Relaxed structures: Imma Zn2SnO4(100) [spinel (110)] on Fm-3m HfO2(110)

1 cell of Zn2SnO4(100) on 3 of HfO2(110), with [010] along [1-1-2]; the film is strained by +0.8% and −1.1% in the plane and +0.0% along its normal. The learned potential PET-MAD placed the film on the substrate, for up to three pairs of terminations. DFT then relaxed up to 6 Å on each side of the interface, with the rest of the substrate held and the rest of the film rigid, and the same atoms of each slab alone.

The interface (33 Hf, 130 O, 16 Sn and 32 Zn atoms), relaxed in r2SCAN+rVV10:
211
Lattice="3.5624 5.0379 0 -7.1247 5.0379 0 0 0 57.6" pbc="T T F"
O -5.343 3.824 7.031
O -1.781 3.824 7.031
O 1.782 3.824 7.031
O -5.343 6.25 7.034
O -1.781 6.25 7.034
O 1.782 6.25 7.034
Hf -3.561 5.034 7.289
Hf 0.001 5.034 7.289
Hf -3.561 10.072 7.289
Hf -1.779 2.517 8.686
Hf -5.342 7.554 8.686
Hf -1.779 7.554 8.686
O 0.001 1.262 8.858
O -3.56 3.763 8.857
O 0.002 3.763 8.857
O -3.561 6.3 8.858
O 0.001 6.3 8.858
O -3.56 8.801 8.857
O -1.78 1.262 10.638
O -5.343 3.783 10.638
O -1.781 3.783 10.638
O 1.782 3.783 10.638
O -5.343 6.3 10.638
O -1.78 6.3 10.638
Hf -0.001 0 10.71
Hf -3.563 5.038 10.71
Hf -0.001 5.038 10.71
O 0 1.26 12.424
Hf -1.781 2.519 12.424
Hf 1.781 2.519 12.424
O -3.562 3.778 12.424
O 0 3.779 12.424
O -3.562 6.297 12.424
O 0 6.297 12.424
Hf -1.781 7.557 12.424
O -3.562 8.816 12.424
Hf 0 0 14.205
O -1.781 1.259 14.205
O -5.344 3.778 14.205
O -1.781 3.778 14.205
O 1.781 3.779 14.205
Hf -3.562 5.038 14.205
Hf 0 5.038 14.205
O -5.343 6.297 14.205
O -1.781 6.297 14.205
O 0 1.26 15.986
Hf -1.781 2.519 15.986
Hf 1.781 2.519 15.986
O -3.562 3.778 15.986
O 0 3.779 15.986
O -3.562 6.297 15.986
O 0 6.297 15.986
Hf -1.781 7.557 15.986
O -3.562 8.816 15.986
Hf 0 0 17.767
O -1.781 1.259 17.767
O -5.344 3.778 17.767
O -1.781 3.778 17.767
O 1.781 3.779 17.767
Hf -3.562 5.038 17.767
Hf 0 5.038 17.767
O -5.343 6.297 17.767
O -1.781 6.297 17.767
O 0 1.26 19.548
Hf -1.781 2.519 19.548
Hf 1.781 2.519 19.548
O -3.562 3.778 19.548
O 0 3.779 19.548
O -3.562 6.297 19.548
O 0 6.297 19.548
Hf -1.781 7.557 19.548
O -3.562 8.816 19.548
O -1.784 6.015 21.033
O 1.815 3.644 21.267
Hf -3.516 5.071 21.312
Hf -3.567 9.975 21.294
Hf -0.008 5.071 21.371
O 1.819 6.178 21.397
O -1.877 8.632 21.393
O -1.68 3.645 21.478
O -5.417 6.167 21.46
O -3.412 6.527 22.933
O -0.246 6.51 22.908
Hf -2.018 2.463 23.111
Hf 1.813 2.574 23.063
O -3.623 3.975 23.146
O -3.696 9.066 23.292
O -0.104 1.607 23.437
O 0.671 4.241 23.396
Hf -1.833 7.82 23.45
O -1.573 4 24.569
Hf -3.485 5.274 24.76
O -5.023 6.691 24.922
Hf 0.164 0.311 25.029
O -2.576 1.874 25.044
O -5.363 4.173 24.957
Hf 0.008 5.204 25.103
O -1.805 6.488 25.061
O 1.992 4.551 25.822
O -0.113 1.919 26.349
Zn 1.687 2.775 26.525
Sn -1.84 3.093 26.481
O -3.22 4.578 26.61
O -0.557 4.565 27.18
O -2.488 1.975 27.936
O -6.281 4.68 27.866
Zn -2.258 5.704 27.872
O -4.276 7.069 27.854
Zn -0.915 0.817 27.981
Zn 0.225 3.878 29.225
Sn -5.195 5.803 29.208
O -1.791 7.068 29.17
Sn -3.41 8.343 29.217
O 0.224 1.929 29.317
Zn -3.536 2.785 29.322
O 2.047 4.513 29.306
O -3.45 4.741 29.33
O -6.082 4.544 30.649
O -4.282 7.078 30.645
Zn -0.699 0.767 30.792
O -0.765 4.585 30.82
Zn -2.577 5.859 30.801
O -2.503 2.029 30.88
O -0.014 2.041 32.248
Zn 1.822 2.763 32.249
Sn -1.626 3.301 32.248
Zn -5.072 3.843 32.248
O -3.236 4.564 32.248
O 1.883 4.725 32.249
Sn 0.155 5.82 32.248
O -1.569 6.918 32.248
Zn -0.735 0.784 33.745
O -2.503 2.032 33.658
O -0.747 4.572 33.657
Zn -2.516 5.822 33.745
O -6.09 4.57 33.833
O -4.285 7.069 33.833
O 0.212 1.88 35.241
Zn -3.521 2.763 35.242
Zn 0.271 3.843 35.241
O 2.108 4.564 35.241
O -3.461 4.725 35.242
Sn -5.188 5.82 35.241
O -1.795 7.079 35.242
Sn -3.407 8.339 35.241
O -6.091 4.572 36.65
Zn -0.735 0.784 36.738
Zn -2.516 5.822 36.738
O -4.285 7.07 36.651
O -2.504 2.032 36.825
O -0.746 4.57 36.826
O -0.014 2.041 38.234
Zn 1.822 2.763 38.235
Sn -1.626 3.301 38.234
Zn -5.072 3.843 38.234
O -3.236 4.564 38.234
O 1.883 4.725 38.235
Sn 0.155 5.82 38.234
O -1.569 6.918 38.234
O -2.503 2.032 39.644
O -0.747 4.572 39.643
Zn -0.735 0.784 39.731
Zn -2.516 5.822 39.731
O -6.09 4.57 39.819
O -4.285 7.069 39.819
O 0.212 1.88 41.227
Zn -3.521 2.763 41.228
Zn 0.271 3.843 41.227
O 2.108 4.564 41.228
O -3.461 4.725 41.228
Sn -5.188 5.82 41.228
O -1.795 7.079 41.228
Sn -3.407 8.339 41.227
O -6.091 4.572 42.636
O -4.285 7.07 42.637
Zn -0.735 0.784 42.724
Zn -2.516 5.822 42.724
O -2.504 2.032 42.812
O -0.746 4.57 42.812
O -0.014 2.041 44.221
Zn 1.822 2.763 44.221
Sn -1.626 3.301 44.22
Zn -5.072 3.843 44.22
O -3.236 4.564 44.221
O 1.883 4.725 44.221
Sn 0.155 5.82 44.221
O -1.569 6.918 44.22
O -2.473 2.017 45.594
O -0.752 4.569 45.626
Zn -0.713 0.788 45.723
Zn -2.554 5.848 45.674
O -6.094 4.605 45.843
O -4.338 7.061 45.803
Zn -3.515 2.741 47.123
O 2.093 4.589 47.231
O -3.482 4.693 47.155
O -1.791 7.126 47.154
Sn -3.465 8.34 47.177
Zn 0.236 3.882 47.294
Sn -5.167 5.822 47.309
O 0.241 1.885 47.358
Zn -2.359 5.64 48.497
O -4.023 6.948 48.607
Zn -0.904 1 48.706
O -2.567 2.208 48.669
O -6.13 4.539 48.673
O -0.745 4.655 48.785
Zn -2.073 8.232 49.791
Sn 0.222 5.951 49.948
O 1.992 5.331 50.399
O -1.506 6.728 50.567

The strained slab of Imma Zn2SnO4(100) [spinel (110)] alone (64 O, 16 Sn and 32 Zn atoms), relaxed in r2SCAN+rVV10:
112
Lattice="3.5624 5.0379 0 -7.1247 5.0379 0 0 0 38.4" pbc="T T F"
O -0.177 2.155 6.822
O -2.686 4.905 7.074
Sn -1.513 3.442 7.504
Zn 1.375 2.08 7.688
O -2.399 2.096 8.674
O -0.544 4.582 8.796
Zn -2.23 5.759 8.765
O -4.316 7.054 8.799
O -6.312 4.792 8.862
Zn -0.969 0.885 9.006
O -1.797 7.133 10.104
Zn -3.464 2.747 10.175
O -3.432 4.735 10.229
Sn -3.413 8.374 10.164
O 0.26 1.916 10.32
O 2.088 4.547 10.333
Sn -5.165 5.78 10.28
Zn 0.253 3.871 10.356
O -4.248 7.093 11.621
O -6.075 4.531 11.661
Zn -2.526 5.858 11.747
Zn -0.684 0.766 11.808
O -2.503 2.044 11.844
O -0.777 4.611 11.877
O -0.014 2.057 13.249
Zn 1.822 2.778 13.249
Sn -1.626 3.317 13.249
Zn -5.072 3.858 13.249
O -3.236 4.58 13.249
O 1.883 4.74 13.25
Sn 0.155 5.836 13.249
O -1.57 6.934 13.248
Zn -0.735 0.8 14.746
O -2.504 2.048 14.658
O -0.747 4.588 14.657
Zn -2.517 5.838 14.745
O -6.09 4.586 14.833
O -4.285 7.085 14.833
O 0.212 1.896 16.241
Zn -3.522 2.778 16.242
Zn 0.271 3.858 16.242
O 2.107 4.58 16.242
O -3.461 4.74 16.243
Sn -5.188 5.836 16.242
O -1.795 7.095 16.242
Sn -3.408 8.355 16.242
Zn -0.735 0.8 17.738
O -6.091 4.588 17.65
Zn -2.517 5.838 17.739
O -4.285 7.086 17.651
O -2.504 2.047 17.826
O -0.746 4.586 17.826
O -0.014 2.057 19.235
Zn 1.822 2.778 19.235
Sn -1.626 3.317 19.235
Zn -5.072 3.858 19.235
O -3.236 4.58 19.235
O 1.883 4.74 19.236
Sn 0.155 5.836 19.235
O -1.57 6.934 19.234
O -2.504 2.048 20.644
O -0.747 4.588 20.643
Zn -0.735 0.8 20.732
Zn -2.517 5.838 20.732
O -6.09 4.586 20.82
O -4.285 7.085 20.819
O 0.212 1.896 22.227
Zn -3.522 2.778 22.229
Zn 0.271 3.858 22.228
O 2.107 4.58 22.228
O -3.461 4.74 22.229
Sn -5.188 5.836 22.228
O -1.795 7.095 22.228
Sn -3.408 8.355 22.228
O -6.091 4.588 23.637
O -4.285 7.086 23.637
Zn -0.735 0.8 23.725
Zn -2.517 5.838 23.725
O -2.504 2.047 23.812
O -0.746 4.586 23.812
O -0.014 2.057 25.221
Zn 1.822 2.778 25.222
Sn -1.626 3.317 25.221
Zn -5.072 3.858 25.221
O -3.236 4.58 25.221
O 1.883 4.74 25.222
Sn 0.155 5.836 25.221
O -1.57 6.934 25.22
O -2.473 2.033 26.595
O -0.752 4.584 26.627
Zn -0.713 0.804 26.724
Zn -2.555 5.864 26.675
O -6.094 4.621 26.843
O -4.338 7.076 26.803
Zn -3.515 2.756 28.124
O 2.093 4.604 28.232
O -3.482 4.709 28.155
O -1.792 7.141 28.155
Sn -3.465 8.356 28.177
Zn 0.236 3.898 28.294
Sn -5.167 5.838 28.309
O 0.241 1.901 28.359
Zn -2.359 5.656 29.497
O -4.023 6.964 29.608
Zn -0.904 1.015 29.706
O -2.567 2.224 29.67
O -6.13 4.555 29.674
O -0.746 4.671 29.785
Zn -2.073 8.248 30.792
Sn 0.222 5.967 30.949
O 1.992 5.347 31.399
O -1.507 6.744 31.567

The interface (33 Hf, 130 O, 16 Sn and 32 Zn atoms), relaxed in r2SCAN+rVV10:
211
Lattice="3.5624 5.0379 0 -7.1247 5.0379 0 0 0 57.6" pbc="T T F"
O -5.343 3.824 7.125
O -1.781 3.824 7.125
O 1.782 3.824 7.125
O -5.343 6.25 7.128
O -1.781 6.25 7.128
O 1.782 6.25 7.128
Hf -3.561 5.034 7.383
Hf 0.001 5.034 7.383
Hf -3.561 10.072 7.383
Hf -1.779 2.517 8.78
Hf -5.342 7.554 8.78
Hf -1.779 7.554 8.78
O 0.001 1.262 8.953
O -3.56 3.763 8.951
O 0.002 3.763 8.951
O -3.561 6.3 8.953
O 0.001 6.3 8.953
O -3.56 8.801 8.951
O -1.78 1.262 10.733
O -5.343 3.783 10.732
O -1.781 3.783 10.732
O 1.782 3.783 10.732
O -5.343 6.3 10.733
O -1.78 6.3 10.733
Hf -0.001 0 10.804
Hf -3.563 5.038 10.804
Hf -0.001 5.038 10.804
O 0 1.26 12.518
Hf -1.781 2.519 12.518
Hf 1.781 2.519 12.518
O -3.562 3.778 12.518
O 0 3.779 12.518
O -3.562 6.297 12.518
O 0 6.297 12.518
Hf -1.781 7.557 12.518
O -3.562 8.816 12.518
Hf 0 0 14.299
O -1.781 1.259 14.299
O -5.344 3.778 14.299
O -1.781 3.778 14.299
O 1.781 3.779 14.299
Hf -3.562 5.038 14.299
Hf 0 5.038 14.299
O -5.343 6.297 14.299
O -1.781 6.297 14.299
O 0 1.26 16.08
Hf -1.781 2.519 16.08
Hf 1.781 2.519 16.08
O -3.562 3.778 16.08
O 0 3.779 16.08
O -3.562 6.297 16.08
O 0 6.297 16.08
Hf -1.781 7.557 16.08
O -3.562 8.816 16.08
Hf 0 0 17.861
O -1.781 1.259 17.861
O -5.344 3.778 17.861
O -1.781 3.778 17.861
O 1.781 3.779 17.861
Hf -3.562 5.038 17.861
Hf 0 5.038 17.861
O -5.343 6.297 17.861
O -1.781 6.297 17.861
O 0 1.26 19.643
Hf -1.781 2.519 19.643
Hf 1.781 2.519 19.643
O -3.562 3.778 19.643
O 0 3.779 19.643
O -3.562 6.297 19.643
O 0 6.297 19.643
Hf -1.781 7.557 19.643
O -3.562 8.816 19.643
O -5.292 4.015 21.263
O -1.799 1.391 21.395
Hf -7.073 5.007 21.437
Hf -3.591 5.087 21.424
Hf -0.027 5.128 21.355
O -1.748 3.911 21.53
O -5.353 6.485 21.469
O -1.769 6.49 21.464
O 1.673 3.928 21.602
O -3.354 8.602 23.082
O -0.042 1.122 23.215
Hf -1.848 2.423 23.203
O 0.014 6.007 23.21
O -3.594 6.178 23.239
Hf 1.752 2.575 23.328
O -3.584 3.626 23.331
Hf -1.755 7.227 23.501
O -0.264 3.474 23.882
O 1.943 4.245 24.538
Hf -6.895 4.918 24.82
Hf -3.756 4.944 24.967
O -1.814 5.723 24.974
O -5.296 6.264 25.013
O -2.354 1.853 25.13
O -1.837 8.623 25.135
Hf 0.2 5.051 25.242
O -0.479 0.539 26.657
O 0.922 3.464 26.71
Zn -2.921 2.457 26.888
O -3.387 4.35 26.894
O -0.128 5.762 27.245
Zn -1.738 4.958 27.939
Sn 0.281 1.984 27.957
Sn 2.249 4.299 28.002
Zn -5.097 4.072 28.104
O -3.249 8.214 28.082
O -1.495 2.932 28.153
O -5.196 5.976 28.171
O -0.698 0.655 29.398
O 1.169 3.27 29.416
Zn -4.105 6.953 29.463
O -4.082 3.179 29.638
O -2.386 5.71 29.646
Zn -2.228 1.94 29.708
Zn 0.23 3.924 31.025
Zn -6.713 5.011 30.995
O 0.254 5.899 30.991
Sn -1.481 6.994 31.016
O -3.207 8.073 31.023
O -1.617 3.243 31.108
Sn -3.265 4.471 31.061
O -4.876 5.715 31.055
O -4.13 3.197 32.441
O -2.374 5.737 32.441
Zn -2.362 1.949 32.529
Zn -4.143 6.986 32.529
O -0.592 0.697 32.617
O 1.213 3.196 32.616
Sn 0.31 1.947 34.025
O -1.415 3.045 34.024
Zn -5.148 3.927 34.026
Sn 2.09 4.466 34.025
Zn -1.356 5.007 34.025
O 0.481 5.729 34.025
O -5.088 5.889 34.026
O -3.422 8.244 34.025
O -0.593 0.699 35.434
O 1.213 3.197 35.434
Zn -2.362 1.948 35.522
Zn -4.143 6.986 35.522
O -4.13 3.196 35.609
O -2.373 5.734 35.61
O -1.641 3.206 37.018
Zn 0.195 3.927 37.019
Sn -3.253 4.466 37.018
Zn -6.699 5.007 37.018
O -4.863 5.729 37.018
O 0.256 5.889 37.019
Sn -1.472 6.985 37.018
O -3.196 8.083 37.017
O -4.13 3.197 38.427
O -2.374 5.737 38.426
Zn -2.362 1.949 38.515
Zn -4.143 6.986 38.515
O -0.592 0.697 38.603
O 1.213 3.196 38.602
Sn 0.31 1.947 40.011
O -1.415 3.045 40.01
Zn -5.148 3.927 40.012
Sn 2.09 4.466 40.011
Zn -1.356 5.007 40.011
O 0.481 5.729 40.011
O -5.088 5.889 40.012
O -3.422 8.244 40.011
O -0.593 0.699 41.42
O 1.213 3.197 41.42
Zn -2.362 1.948 41.508
Zn -4.143 6.986 41.508
O -4.13 3.196 41.595
O -2.373 5.734 41.596
O -1.641 3.206 43.004
Zn 0.195 3.927 43.005
Sn -3.253 4.466 43.004
Zn -6.699 5.007 43.004
O -4.863 5.729 43.004
O 0.256 5.889 43.005
Sn -1.472 6.985 43.004
O -3.196 8.083 43.004
O -4.13 3.197 44.413
O -2.374 5.737 44.413
Zn -2.362 1.949 44.501
Zn -4.143 6.986 44.501
O -0.592 0.697 44.589
O 1.213 3.196 44.588
Sn 0.302 1.954 45.978
O -1.418 3.053 45.998
Zn -5.098 3.882 46.028
Sn 2.08 4.471 45.978
O 0.472 5.726 45.997
O -5.098 5.876 46
O -3.416 8.256 45.999
Zn -1.402 5.046 46.063
O -0.593 0.696 47.38
O 1.236 3.183 47.38
Zn -4.054 6.922 47.435
Zn -2.38 1.96 47.586
O -4.184 3.237 47.65
O -2.395 5.749 47.694
Zn -0.023 4.074 48.574
Zn -6.539 4.902 48.653
O -1.604 3.205 48.947
O 0.267 5.854 48.948
O -4.954 5.808 49.033
O -3.303 8.143 49.032
Sn -3.212 4.389 49.174
Sn -1.385 6.975 49.174
Zn -4.086 6.945 50.27
O -4.291 3.313 50.42
O -2.532 5.848 50.464

The strained slab of Imma Zn2SnO4(100) [spinel (110)] alone (64 O, 16 Sn and 32 Zn atoms), relaxed in r2SCAN+rVV10:
112
Lattice="3.5624 5.0379 0 -7.1247 5.0379 0 0 0 38.4" pbc="T T F"
O -0.744 0.815 7.254
O 1.064 3.314 7.295
Zn -2.314 1.924 7.429
Sn 0.396 1.944 8.543
Sn 2.133 4.401 8.543
O -1.508 3.102 8.685
O 0.407 5.811 8.684
O -5.08 5.861 8.767
O -3.385 8.258 8.767
Zn -1.172 4.895 9.083
Zn -5.367 4.084 9.177
O -0.605 0.716 10.029
O 1.16 3.247 10.065
Zn -4.151 7.002 10.127
Zn -2.263 1.888 10.28
O -4.099 3.186 10.343
O -2.365 5.738 10.339
O -1.629 3.225 11.716
Zn 0.253 3.888 11.692
Sn -3.253 4.476 11.74
Zn -6.744 5.056 11.658
O -4.863 5.728 11.713
O 0.251 5.882 11.716
Sn -1.471 6.997 11.739
O -3.187 8.097 11.712
O -4.123 3.202 13.127
O -2.367 5.742 13.126
Zn -2.355 1.954 13.214
Zn -4.136 6.992 13.214
O -0.585 0.702 13.302
O 1.22 3.201 13.301
Sn 0.317 1.952 14.71
O -1.408 3.05 14.71
Zn -5.141 3.932 14.711
Sn 2.098 4.471 14.71
Zn -1.348 5.012 14.71
O 0.488 5.734 14.71
O -5.08 5.894 14.711
O -3.415 8.249 14.71
O -0.586 0.704 16.119
O 1.22 3.202 16.12
Zn -2.355 1.954 16.207
Zn -4.136 6.992 16.207
O -4.123 3.201 16.294
O -2.366 5.739 16.295
O -1.634 3.211 17.703
Zn 0.202 3.932 17.704
Sn -3.246 4.471 17.703
Zn -6.692 5.012 17.703
O -4.856 5.734 17.703
O 0.263 5.894 17.704
Sn -1.464 6.99 17.703
O -3.189 8.088 17.703
O -4.123 3.202 19.113
O -2.367 5.742 19.112
Zn -2.355 1.954 19.2
Zn -4.136 6.992 19.2
O -0.585 0.702 19.288
O 1.22 3.201 19.288
Sn 0.317 1.952 20.696
O -1.408 3.05 20.696
Zn -5.141 3.932 20.697
Sn 2.098 4.471 20.696
Zn -1.348 5.012 20.696
O 0.488 5.734 20.696
O -5.08 5.894 20.697
O -3.415 8.249 20.697
O -0.586 0.704 22.105
O 1.22 3.202 22.106
Zn -2.355 1.954 22.193
Zn -4.136 6.992 22.193
O -4.123 3.201 22.28
O -2.366 5.739 22.281
O -1.634 3.211 23.689
Zn 0.202 3.932 23.69
Sn -3.246 4.471 23.689
Zn -6.692 5.012 23.689
O -4.856 5.734 23.689
O 0.263 5.894 23.69
Sn -1.464 6.99 23.689
O -3.189 8.088 23.689
O -4.123 3.202 25.099
O -2.367 5.742 25.098
Zn -2.355 1.954 25.186
Zn -4.136 6.992 25.186
O -0.585 0.702 25.274
O 1.22 3.201 25.274
Sn 0.309 1.959 26.663
O -1.411 3.058 26.683
Zn -5.091 3.887 26.714
Sn 2.088 4.476 26.663
Zn -1.395 5.051 26.748
O 0.479 5.731 26.682
O -5.091 5.881 26.685
O -3.409 8.261 26.684
O -0.586 0.701 28.065
O 1.243 3.188 28.065
Zn -4.047 6.927 28.121
Zn -2.372 1.965 28.271
O -4.176 3.242 28.335
O -2.388 5.754 28.379
Zn -0.016 4.079 29.259
Zn -6.532 4.907 29.338
O -1.596 3.211 29.632
O 0.274 5.859 29.633
O -4.947 5.813 29.718
O -3.296 8.148 29.717
Sn -3.204 4.394 29.86
Sn -1.378 6.98 29.859
Zn -4.079 6.95 30.955
O -4.284 3.318 31.105
O -2.525 5.853 31.149
